Relaxed structures from a DFT study of these cases:
- an O vacancy with added F near the interface of amorphous Al2O3 on amorphous In3GaZn2O8
- an O vacancy near the interface of amorphous Al2O3 on amorphous In3GaZn2O8

They can include metastable forms and reference structures, such as a clean host or a free molecule. Learned potentials proposed many of the starting structures, and made any amorphous part.

A periodic cell (Al52Ga10In30O157Zn20, charge +2), relaxed in r2SCAN:
269
Lattice="11 0 0 0 11 0 0 0 26.1985" pbc="T T T"
O 0.334 10.057 0.207
O 7.539 9.462 0.252
In 8.223 3.519 0.377
O 5.425 7.113 0.372
In 2.547 3.71 0.605
Zn 3.628 0.313 0.732
Zn 6.931 0.244 0.758
O 9.179 5.201 0.956
Ga 5.698 5.267 0.969
O 6.019 3.224 1.09
In 3.425 7.428 1.116
In 9.402 9.107 1.085
O 1.295 7.724 1.166
O 3.836 5.191 1.388
In 0.067 6.011 1.411
Zn 0.051 2.394 1.613
O 9.183 2.236 1.67
O 3.276 9.657 1.716
O 3.302 2.016 1.871
Zn 1.342 9.726 1.953
O 1.028 3.961 2.256
O 5.851 0.125 2.378
O 9.444 7.477 2.396
O 0.87 0.78 2.561
O 8.862 10.523 2.567
In 5.356 2.133 2.731
O 6.496 5.7 2.66
Zn 8.432 5.727 2.682
O 3.955 7.243 3.152
Ga 2.354 1.543 3.45
Zn 4.122 5.162 3.389
Ga 10.33 0.088 3.517
Zn 8.881 2.724 3.5
O 0.565 6.496 3.611
O 0.238 9.428 3.618
In 4.276 9.456 3.552
O 7.17 1.965 3.906
O 9.424 4.512 3.978
Ga 10.192 7.724 4.105
In 7.263 10.709 4.115
O 4.718 3.501 4.159
O 6.151 8.934 4.174
O 3.54 0.357 4.26
In 0.64 4.419 4.301
Zn 2.312 7.101 4.268
In 6.394 6.893 4.531
O 10.051 1.515 4.6
O 2.658 5.272 4.802
O 1.777 2.567 4.876
O 8.524 7.13 4.99
O 2.939 8.697 5.198
Zn 1.178 9.481 5.35
In 6.318 2.872 5.591
O 6.834 4.988 5.645
O 8.841 10.177 5.554
O 10.833 8.097 5.894
Zn 4.311 0.511 6.017
O 6.341 0.501 5.967
In 8.942 5.013 6.025
In 3.137 3.885 6.179
O 5.165 6.932 6.244
O 0.088 4.828 6.297
In 9.159 1.051 6.462
Zn 1.173 1.577 6.505
O 4.524 2.382 6.599
O 8.138 2.964 6.736
In 8.856 8.414 6.805
O 1.183 10.643 6.837
Zn 0.366 6.558 7.052
In 3.855 8.225 7.087
Zn 5.859 5.472 7.291
O 10.628 1.908 7.568
O 9.337 6.442 7.637
O 4.292 10.293 7.589
O 2.128 2.831 7.726
O 1.748 7.754 7.877
O 7.15 8.766 7.953
In 6.421 10.782 7.986
O 4.171 4.724 8.063
Ga 0.873 9.46 8.181
O 8.344 0.561 8.38
In 4.021 2.56 8.68
In 7.8 2.791 8.827
O 10.135 9.175 8.827
O 5.96 1.713 8.936
O 6.816 4.878 8.936
In 0.4 3.048 9.068
O 4.35 7.962 9.178
Zn 8.65 5.629 9.251
O 9.467 3.887 9.694
In 3.859 10.097 9.745
Zn 2.231 7.49 9.823
In 6.535 8.085 9.81
O 1.752 9.698 9.796
O 3.238 1.123 10.024
In 4.796 5.279 10.035
In 9.296 0.078 10.141
O 5.986 10.106 10.207
O 1.811 3.784 10.396
Ga 10.134 8.063 10.383
O 10.828 1.414 10.464
O 8.481 7.189 10.458
Zn 1.463 0.444 10.685
O 4.641 3.306 10.69
O 0.512 6.921 10.674
O 7.995 1.73 10.865
Zn 6.028 1.892 10.955
O 3.194 6.327 11.074
O 5.997 6.563 11.24
Ga 2.975 2.734 11.478
O 9.795 9.53 11.555
In 9.349 2.983 11.787
In 1.48 5.327 11.922
O 3.614 9.49 11.886
Zn 7.832 6.392 12.232
Zn 5.449 10.371 12.18
O 2.091 1.297 12.347
In 4.456 7.488 12.366
O 10.912 4.012 12.525
O 5.493 1.18 12.65
O 8.028 4.517 12.743
O 3.029 4.029 12.815
O 6.077 8.764 12.899
Ga 9.835 8.937 13.336
O 9.999 1.52 13.407
Ga 0.826 1.43 13.636
O 8.52 7.64 13.589
In 2.425 9.482 13.625
O 0.551 8.397 13.725
O 3.308 7.569 14.007
O 0.947 5.685 14.103
Ga 6.018 1.516 14.347
Al 0.065 4.21 14.256
Zn 3.232 3.38 14.51
Al 7.982 4.199 14.463
O 1.261 10.931 14.585
O 7.572 2.478 14.663
In 7.041 8.849 14.666
O 1.125 2.874 14.789
O 9.238 9.946 14.836
Al 0.71 7.148 14.988
O 9.591 4.307 15.232
O 6.412 10.918 15.242
In 9.202 1.149 15.3
O 4.709 2.305 15.32
O 7.278 5.587 15.402
O 3.107 9.441 15.704
Al 3.613 7.665 15.839
O 10.18 7.397 15.884
O 5.622 7.715 15.912
O 4.001 5.833 15.968
Al 8.686 6.502 16.243
O 1.885 7.029 16.265
Al 1.845 10.543 16.275
Al 5.692 5.829 16.355
Al 9.726 9.111 16.388
O 2.881 3.639 16.464
O 10.458 2.125 16.748
Al 1.244 2.684 16.68
Al 2.372 5.354 16.727
O 8.05 8.268 16.679
O 2.089 1.158 16.866
Al 4.461 2.987 16.943
Al 6.536 0.078 17.006
O 8.339 0.19 17.048
O 0.635 4.442 17.032
O 0.289 9.791 16.952
Al 9.857 3.832 17.171
O 5.739 4.168 17.196
O 8.175 3.036 17.538
O 8.907 5.367 17.573
Al 6.382 8.152 17.559
O 5.55 9.788 17.562
O 6.574 6.356 17.936
O 3.916 7.763 17.932
Al 7.295 4.506 18.024
O 2.583 10.266 18.208
Al 8.215 1.487 18.297
O 4.152 2.027 18.363
Al 4.063 9.415 18.421
O 6.489 1.103 18.502
O 2.543 5.396 18.498
Al 2.536 1.137 18.707
O 1.437 2.639 18.739
Al 0.854 9.651 18.69
O 10.197 3.572 19.097
Al 1.1 4.453 19.073
Al 2.789 7.015 19.089
O 1.377 8.054 19.256
O 6.77 8.424 19.281
O 10.157 9.14 19.255
O 0.778 0.285 19.525
Al 10.892 1.953 19.518
O 0.051 5.824 19.474
O 9.307 1.022 19.555
Al 7.207 6.736 19.719
Al 5.133 1.564 19.811
O 7.514 4.725 19.8
Al 9.448 5.071 19.912
Al 10.652 7.488 19.937
O 8.912 6.832 20.054
O 4.487 9.4 20.156
Al 9.43 10.378 20.255
O 3.418 0.87 20.36
Al 6.28 9.662 20.478
O 3.492 6.764 20.701
O 5.912 2.84 20.887
O 1.808 4.31 20.891
O 5.973 6.323 20.92
O 5.867 0.392 21.031
O 7.955 9.986 21.01
O 0.402 1.957 21.254
Al 6.158 4.58 21.281
Al 3.636 10.377 21.408
Al 0.853 0.242 21.451
O 1.929 9.844 21.485
O 9.836 4.652 21.603
Al 2.894 5.45 21.682
O 0.083 7.473 21.664
Al 4.876 7.453 21.794
O 10.316 10.467 21.753
Al 1.329 3.118 22.092
O 6.134 8.744 22.07
Al 6.567 1.656 22.182
O 4.336 4.539 22.23
Al 1.636 8.176 22.399
Al 0.063 5.781 22.518
O 8.19 2.308 22.649
O 3.511 8.438 22.625
Al 7.587 9.549 22.675
O 7.17 4.827 22.798
O 1.843 6.321 22.806
O 2.706 2.382 22.967
Al 8.827 4.121 22.963
O 4.028 10.982 23.124
O 0.615 4.072 23.337
O 0.979 0.419 23.395
Al 10.429 10.017 23.442
O 7.028 0.081 23.47
Al 4.123 3.297 23.452
O 8.978 8.899 23.519
O 5.571 2.287 23.596
O 5.056 6.707 23.573
Al 2.636 0.809 23.798
O 9.742 5.868 23.753
O 0.72 8.83 23.881
Al 6.477 5.807 24.116
Al 8.572 1.55 24.232
Al 4.072 8.042 24.24
Al 5.41 10.892 24.265
Al 9.195 7.359 24.437
O 9.827 0.341 24.581
O 9.345 3.343 24.596
O 7.47 7.134 24.793
O 5.329 9.192 24.82
Al 0.069 3.833 24.969
O 3.984 3.356 25.232
Al 0.544 0.586 25.352
O 6.432 4.633 25.442
O 2.76 7.992 25.359
O 2.371 0.51 25.477
Al 5.675 2.603 25.523
O 7.439 1.803 25.593
Al 0.967 8.394 25.634
O 5.176 0.79 25.786
O 10.221 7.741 25.809
Al 6.495 8.252 25.791
O 0.529 2.318 25.852
O 0.991 4.955 25.966

A periodic cell (Al52Ga10In30O157Zn20), relaxed in r2SCAN:
269
Lattice="11 0 0 0 11 0 0 0 26.1985" pbc="T T T"
O 7.569 9.427 0.2
O 0.387 10.017 0.17
In 8.236 3.485 0.413
O 5.523 7.101 0.542
In 2.593 3.682 0.617
Zn 7.013 0.216 0.776
Zn 3.685 0.285 0.754
O 9.248 5.157 0.948
Ga 5.741 5.217 1.014
O 6.009 3.133 1.1
In 3.471 7.401 1.103
O 1.329 7.679 1.148
In 9.417 9.06 1.087
O 3.873 5.16 1.391
In 0.13 5.951 1.433
Zn 0.081 2.358 1.618
O 9.209 2.201 1.68
O 3.301 9.623 1.706
O 3.313 1.987 1.867
Zn 1.365 9.691 1.952
O 1.056 3.935 2.246
O 5.884 0.089 2.348
O 9.468 7.439 2.391
O 8.879 10.499 2.538
O 0.89 0.742 2.562
O 6.555 5.593 2.695
Zn 8.487 5.683 2.685
In 5.356 2.081 2.77
O 3.968 7.21 3.151
Zn 4.154 5.149 3.412
Ga 10.337 0.046 3.532
Ga 2.376 1.504 3.455
Zn 8.902 2.691 3.52
In 4.305 9.419 3.55
O 0.593 6.461 3.601
O 0.253 9.39 3.603
O 7.185 1.936 3.911
O 9.463 4.476 3.989
Ga 10.216 7.684 4.108
In 7.289 10.683 4.13
O 3.642 0.37 4.228
O 4.742 3.484 4.176
O 6.187 8.903 4.162
In 0.671 4.385 4.318
Zn 2.335 7.08 4.285
In 6.44 6.858 4.542
O 10.066 1.483 4.601
O 2.676 5.247 4.808
O 1.813 2.541 4.874
O 8.562 7.1 4.995
O 2.956 8.703 5.174
Zn 1.185 9.459 5.359
O 8.891 10.153 5.537
In 6.353 2.861 5.611
O 6.87 4.973 5.668
O 10.867 8.063 5.885
Zn 4.37 0.499 6.019
O 6.415 0.499 5.997
In 8.98 4.98 6.051
In 3.18 3.873 6.198
O 5.172 6.901 6.231
O 0.125 4.817 6.308
In 9.164 1.025 6.484
Zn 1.214 1.561 6.509
O 4.56 2.361 6.623
O 8.162 2.956 6.768
In 8.895 8.399 6.822
O 1.183 10.632 6.838
Zn 0.403 6.544 7.075
In 3.885 8.223 7.072
Zn 5.898 5.476 7.311
O 10.645 1.952 7.503
O 4.347 10.281 7.57
O 2.156 2.824 7.745
O 9.373 6.427 7.655
O 1.78 7.758 7.864
O 7.182 8.775 7.956
In 6.473 10.799 8.032
O 4.216 4.696 8.091
Ga 0.883 9.456 8.197
O 8.395 0.591 8.453
In 4.05 2.557 8.713
O 10.152 9.155 8.843
In 7.841 2.799 8.874
O 5.988 1.731 9
In 0.403 3.019 9.05
O 6.858 4.887 8.971
O 4.375 7.967 9.178
Zn 8.688 5.647 9.281
In 3.897 10.094 9.716
O 9.527 3.916 9.772
Zn 2.316 7.545 9.801
In 6.57 8.085 9.818
O 1.79 9.698 9.796
O 3.303 1.095 10.009
In 4.879 5.291 10.043
In 9.287 0.126 10.291
O 6.003 10.098 10.255
O 10.896 1.405 10.44
O 1.787 3.724 10.441
Ga 10.153 8.089 10.408
O 8.523 7.178 10.53
Zn 1.539 0.478 10.654
O 0.581 6.989 10.665
O 4.643 3.339 10.795
O 8.022 1.815 10.945
Zn 6.046 1.91 11.015
O 3.235 6.323 11.059
O 6.015 6.588 11.308
Ga 3.014 2.817 11.584
In 1.455 5.354 11.732
O 9.862 9.489 11.673
In 9.34 3.147 11.876
O 3.565 9.452 11.929
Zn 5.394 10.367 12.19
O 2.214 1.317 12.349
Zn 7.819 6.394 12.278
In 4.44 7.489 12.393
O 10.76 4.508 12.642
O 5.475 1.158 12.696
O 7.87 4.507 12.775
O 2.81 4.131 12.915
O 6.039 8.784 12.975
O 10.096 1.569 13.238
Ga 9.809 8.863 13.431
Ga 0.905 1.488 13.559
In 2.318 9.396 13.614
O 8.5 7.554 13.742
O 0.484 8.283 13.982
O 3.268 7.522 14.058
Ga 6.111 1.606 14.329
Al 0.026 4.345 14.345
Al 7.304 4.043 14.366
O 5.588 3.426 14.524
Zn 3.801 4.098 14.479
O 1.186 10.944 14.535
O 7.81 2.345 14.594
In 7.013 8.881 14.7
O 0.919 2.889 14.761
O 9.197 9.977 14.841
O 1.042 5.65 14.89
In 9.368 1.132 15.182
O 6.263 0.061 15.334
O 9.58 4.507 15.364
Al 0.563 7.283 15.434
O 7.195 5.502 15.469
O 2.975 9.402 15.723
O 3.932 5.782 15.894
Al 3.589 7.687 15.864
O 5.523 7.705 15.933
Al 8.867 6.027 16.03
O 9.913 7.495 16.162
Al 1.753 10.56 16.218
O 2.876 3.6 16.267
Al 2.088 5.293 16.397
Al 5.667 5.897 16.376
Al 1.239 2.626 16.526
Al 9.45 9.36 16.59
O 10.462 2.087 16.748
O 1.865 7.098 16.655
O 2.171 1.156 16.788
O 7.647 8.958 16.762
O 0.207 9.849 16.927
Al 6.671 10.833 17.035
O 8.489 0.224 17.054
O 0.637 4.321 17.149
Al 9.825 3.737 17.217
O 5.597 4.36 17.408
O 8.095 3.033 17.561
Al 6.215 8.209 17.604
Al 3.961 3.84 17.656
O 8.927 5.301 17.67
O 5.357 9.842 17.651
O 6.658 6.462 17.905
O 3.936 7.742 17.939
Al 7.267 4.542 18.051
Al 8.188 1.476 18.297
O 2.72 5.113 18.319
O 2.478 10.309 18.261
O 6.505 0.965 18.521
O 4.137 2.332 18.483
Al 3.925 9.394 18.502
Al 2.67 1.193 18.589
Al 0.756 9.658 18.655
O 1.421 2.478 18.778
Al 2.603 6.9 18.789
Al 1.076 4.308 19.043
O 10.222 3.514 19.128
O 1.316 8.066 19.175
O 10.035 9.098 19.159
O 6.73 8.45 19.31
O 0.148 5.797 19.41
O 9.225 1.07 19.618
Al 10.869 1.868 19.586
O 0.506 0.116 19.673
Al 7.221 6.759 19.698
Al 5.21 1.589 19.764
O 7.49 4.762 19.816
Al 9.462 5.06 19.845
Al 10.645 7.471 19.878
O 8.94 6.808 20.021
O 3.503 0.805 20.195
O 4.454 9.261 20.243
Al 9.517 10.403 20.261
O 3.352 6.714 20.436
Al 6.335 9.713 20.474
O 1.842 4.234 20.815
O 5.887 6.353 20.837
O 5.98 2.82 20.878
O 7.995 10.022 21.012
O 5.785 0.362 21.052
O 0.444 1.9 21.296
Al 6.131 4.608 21.285
Al 4.728 7.664 21.308
Al 3.715 10.484 21.391
O 9.845 4.649 21.55
O 2.031 9.861 21.533
Al 0.839 0.174 21.56
Al 2.9 5.452 21.562
O 0.093 7.473 21.602
O 10.316 10.377 21.834
O 6.131 8.713 22.015
Al 1.381 3.09 22.083
O 4.337 4.534 22.117
Al 6.579 1.632 22.22
Al 1.653 8.139 22.372
Al 0.06 5.762 22.471
O 3.538 8.199 22.574
O 8.22 2.274 22.654
O 1.826 6.258 22.708
Al 7.575 9.506 22.658
O 7.183 4.83 22.778
O 2.782 2.381 22.939
Al 8.845 4.109 22.933
O 4.047 10.938 23.133
O 0.622 4.035 23.304
O 6.981 0.032 23.431
O 1.042 0.422 23.432
Al 4.165 3.367 23.447
O 8.935 8.824 23.531
Al 10.379 9.913 23.507
O 5.611 2.358 23.58
O 9.753 5.84 23.711
Al 2.7 0.833 23.834
O 0.732 8.776 23.856
O 4.978 6.383 23.957
Al 6.517 5.709 24.193
Al 4.106 7.835 24.197
Al 8.652 1.576 24.254
Al 5.419 10.75 24.282
Al 9.197 7.294 24.46
O 9.848 0.298 24.577
O 9.374 3.332 24.573
O 7.499 7.048 24.843
O 5.345 9.051 24.773
Al 0.103 3.799 24.956
O 4.016 3.337 25.225
Al 0.593 0.552 25.342
O 2.787 7.959 25.327
O 2.421 0.534 25.503
Al 5.705 2.548 25.521
O 6.559 4.534 25.509
O 7.483 1.752 25.587
Al 1.008 8.351 25.628
O 5.201 0.73 25.737
O 0.515 2.278 25.836
O 10.249 7.721 25.786
Al 6.512 8.18 25.811
O 1.039 4.915 25.941

A periodic cell (Al52Ga10In30O157Zn20, charge +2), relaxed in HSE06:
269
Lattice="11 0 0 0 11 0 0 0 26.1985" pbc="T T T"
O 7.558 9.416 0.218
O 0.373 10.012 0.18
In 8.268 3.471 0.391
In 2.627 3.698 0.615
O 5.536 7.12 0.556
Zn 6.94 0.186 0.741
Zn 3.657 0.293 0.729
O 9.272 5.125 0.986
Ga 5.768 5.245 1.011
O 6.041 3.142 1.102
In 3.486 7.41 1.083
O 1.34 7.66 1.133
In 9.398 9.043 1.076
O 3.904 5.16 1.398
In 0.14 5.947 1.401
Zn 0.105 2.376 1.584
O 9.234 2.211 1.69
O 3.305 9.631 1.715
O 3.339 1.989 1.882
Zn 1.367 9.671 1.931
O 1.084 3.943 2.25
O 5.899 0.094 2.389
O 9.485 7.44 2.394
O 0.908 0.761 2.562
O 8.9 10.452 2.581
In 5.401 2.09 2.748
O 6.563 5.626 2.719
Zn 8.504 5.675 2.692
O 3.968 7.22 3.131
Zn 4.165 5.122 3.403
Ga 10.374 0.059 3.486
Ga 2.4 1.5 3.455
Zn 8.924 2.659 3.526
In 4.308 9.412 3.538
O 0.602 6.46 3.602
O 0.282 9.4 3.613
O 7.2 1.918 3.937
O 9.474 4.451 4.004
Ga 10.236 7.694 4.096
In 7.307 10.673 4.14
O 4.765 3.451 4.175
O 6.172 8.916 4.197
O 3.592 0.319 4.266
In 0.684 4.397 4.296
Zn 2.354 7.057 4.252
In 6.469 6.872 4.539
O 10.059 1.424 4.627
O 2.707 5.228 4.824
O 1.814 2.536 4.873
O 8.57 7.103 4.996
O 2.969 8.662 5.188
Zn 1.215 9.456 5.356
In 6.361 2.846 5.608
O 8.824 10.145 5.634
O 6.895 4.949 5.67
O 10.859 8.076 5.881
Zn 4.396 0.484 6.013
O 6.425 0.508 6.023
In 8.993 4.965 6.032
In 3.164 3.822 6.183
O 5.228 6.895 6.232
O 0.13 4.826 6.275
In 9.165 1.013 6.51
Zn 1.183 1.568 6.508
O 4.566 2.356 6.628
O 8.144 2.932 6.796
In 8.9 8.376 6.826
O 1.176 10.633 6.836
Zn 0.405 6.548 7.032
In 3.911 8.185 7.042
Zn 5.902 5.432 7.293
O 10.621 2.008 7.492
O 4.401 10.224 7.544
O 9.363 6.395 7.639
O 2.159 2.812 7.762
O 1.801 7.74 7.84
O 7.218 8.773 7.993
In 6.504 10.784 8.024
O 4.221 4.68 8.089
Ga 0.896 9.438 8.171
O 8.412 0.571 8.504
In 4.059 2.535 8.706
O 10.179 9.103 8.794
In 7.85 2.793 8.883
O 6.015 1.734 9.002
O 6.842 4.886 8.983
In 0.405 2.983 9.075
O 4.414 7.915 9.133
Zn 8.681 5.626 9.268
In 3.923 10.027 9.657
O 9.512 3.889 9.79
Zn 2.256 7.547 9.791
In 6.557 8.074 9.805
O 1.824 9.653 9.758
O 3.381 1.007 9.933
In 4.832 5.302 10.019
O 5.989 10.061 10.248
In 9.311 0.189 10.33
O 10.989 1.313 10.362
Ga 10.109 8.102 10.374
O 1.732 3.775 10.456
O 8.486 7.183 10.493
Zn 1.653 0.462 10.646
O 0.524 7.004 10.68
O 4.594 3.347 10.759
O 8.039 1.831 10.96
Zn 6.016 1.886 10.994
O 3.192 6.342 11.026
O 5.962 6.607 11.261
Ga 2.981 2.94 11.618
O 9.791 9.524 11.608
In 1.406 5.4 11.759
In 9.279 3.195 11.938
O 3.518 9.448 11.912
Zn 5.328 10.358 12.193
O 2.227 1.41 12.315
Zn 7.779 6.437 12.272
In 4.395 7.491 12.373
O 5.508 1.145 12.672
O 10.736 4.518 12.657
O 7.831 4.555 12.774
O 2.824 4.247 12.918
O 5.962 8.775 12.987
O 10.114 1.598 13.211
Ga 9.785 8.925 13.401
Ga 0.925 1.511 13.554
O 8.444 7.668 13.649
In 2.319 9.378 13.63
O 0.453 8.3 13.914
O 3.252 7.512 14.038
Ga 6.111 1.625 14.308
Al 7.294 4.071 14.378
Al 0.005 4.347 14.365
O 7.815 2.367 14.523
O 5.583 3.432 14.5
Zn 3.798 4.149 14.514
O 1.23 10.956 14.494
In 6.961 8.891 14.694
O 0.922 2.904 14.755
O 9.207 10.035 14.804
O 1.016 5.664 14.864
In 9.358 1.174 15.17
O 6.251 0.084 15.313
O 9.543 4.514 15.353
Al 0.537 7.3 15.381
O 7.183 5.533 15.461
O 2.985 9.415 15.685
O 3.931 5.8 15.889
Al 3.569 7.691 15.867
O 5.516 7.722 15.931
Al 8.854 6.026 16.056
O 9.881 7.505 16.09
Al 1.768 10.569 16.212
O 2.857 3.633 16.267
Al 2.058 5.325 16.399
Al 5.661 5.924 16.393
Al 1.23 2.648 16.538
Al 9.446 9.387 16.535
O 1.845 7.134 16.586
O 10.446 2.109 16.719
O 7.652 8.975 16.716
O 2.162 1.174 16.764
O 0.201 9.851 16.89
O 8.47 0.251 17.017
Al 6.655 10.864 17.018
O 0.612 4.348 17.132
Al 9.814 3.745 17.231
O 5.584 4.387 17.411
O 8.084 3.047 17.557
Al 6.239 8.231 17.596
O 5.365 9.848 17.637
Al 3.944 3.866 17.657
O 8.919 5.307 17.677
O 6.664 6.482 17.898
O 3.912 7.752 17.92
Al 7.255 4.551 18.062
O 2.48 10.307 18.2
Al 8.185 1.485 18.283
O 2.695 5.146 18.304
O 6.501 0.981 18.508
O 4.124 2.355 18.475
Al 3.927 9.402 18.486
Al 2.658 1.2 18.567
Al 0.755 9.658 18.627
O 1.414 2.504 18.73
Al 2.617 6.912 18.821
Al 1.065 4.326 19.039
O 10.218 3.52 19.123
O 1.317 8.067 19.157
O 10.049 9.108 19.152
O 6.738 8.463 19.302
O 0.137 5.803 19.414
O 0.552 0.133 19.632
O 9.246 1.061 19.579
Al 10.88 1.872 19.566
Al 7.222 6.77 19.703
Al 5.199 1.604 19.751
O 7.483 4.777 19.818
Al 9.458 5.073 19.851
Al 10.646 7.48 19.877
O 8.94 6.819 20.016
O 3.504 0.798 20.154
O 4.456 9.263 20.227
Al 9.508 10.403 20.242
O 3.365 6.712 20.444
Al 6.331 9.725 20.466
O 1.852 4.242 20.804
O 5.893 6.364 20.846
O 5.968 2.83 20.879
O 5.767 0.373 21.045
O 7.988 10.049 21.001
O 0.47 1.899 21.267
Al 6.129 4.618 21.297
Al 4.735 7.676 21.305
Al 3.733 10.5 21.37
Al 0.853 0.171 21.518
O 9.84 4.656 21.549
O 2.051 9.868 21.529
Al 2.903 5.456 21.572
O 0.103 7.479 21.596
O 10.329 10.38 21.795
O 6.131 8.733 22.006
Al 1.386 3.095 22.067
O 4.337 4.543 22.142
Al 6.572 1.647 22.213
Al 1.658 8.14 22.367
Al 0.06 5.767 22.459
O 3.542 8.191 22.571
Al 7.578 9.525 22.645
O 8.212 2.287 22.652
O 1.822 6.261 22.705
O 7.182 4.833 22.79
O 2.775 2.384 22.946
Al 8.847 4.119 22.934
O 4.045 10.948 23.12
O 0.621 4.034 23.288
O 6.984 0.046 23.425
O 1.025 0.411 23.412
Al 4.162 3.361 23.454
O 8.943 8.844 23.51
Al 10.394 9.93 23.472
O 5.607 2.352 23.59
O 9.761 5.85 23.704
Al 2.68 0.82 23.807
O 0.73 8.779 23.852
O 4.99 6.402 24
Al 8.642 1.571 24.236
Al 6.528 5.719 24.2
Al 4.108 7.85 24.193
Al 5.417 10.769 24.262
Al 9.209 7.315 24.433
O 9.844 0.298 24.559
O 9.381 3.332 24.572
O 7.515 7.064 24.831
O 5.345 9.071 24.768
Al 0.119 3.778 24.936
O 4.032 3.335 25.238
Al 0.58 0.539 25.321
O 2.793 7.975 25.332
O 2.409 0.514 25.477
Al 5.72 2.552 25.52
O 6.586 4.563 25.537
O 7.487 1.761 25.582
Al 1.004 8.355 25.616
O 5.213 0.723 25.748
O 0.516 2.26 25.822
O 10.246 7.723 25.784
Al 6.51 8.181 25.785
O 1.052 4.876 25.946
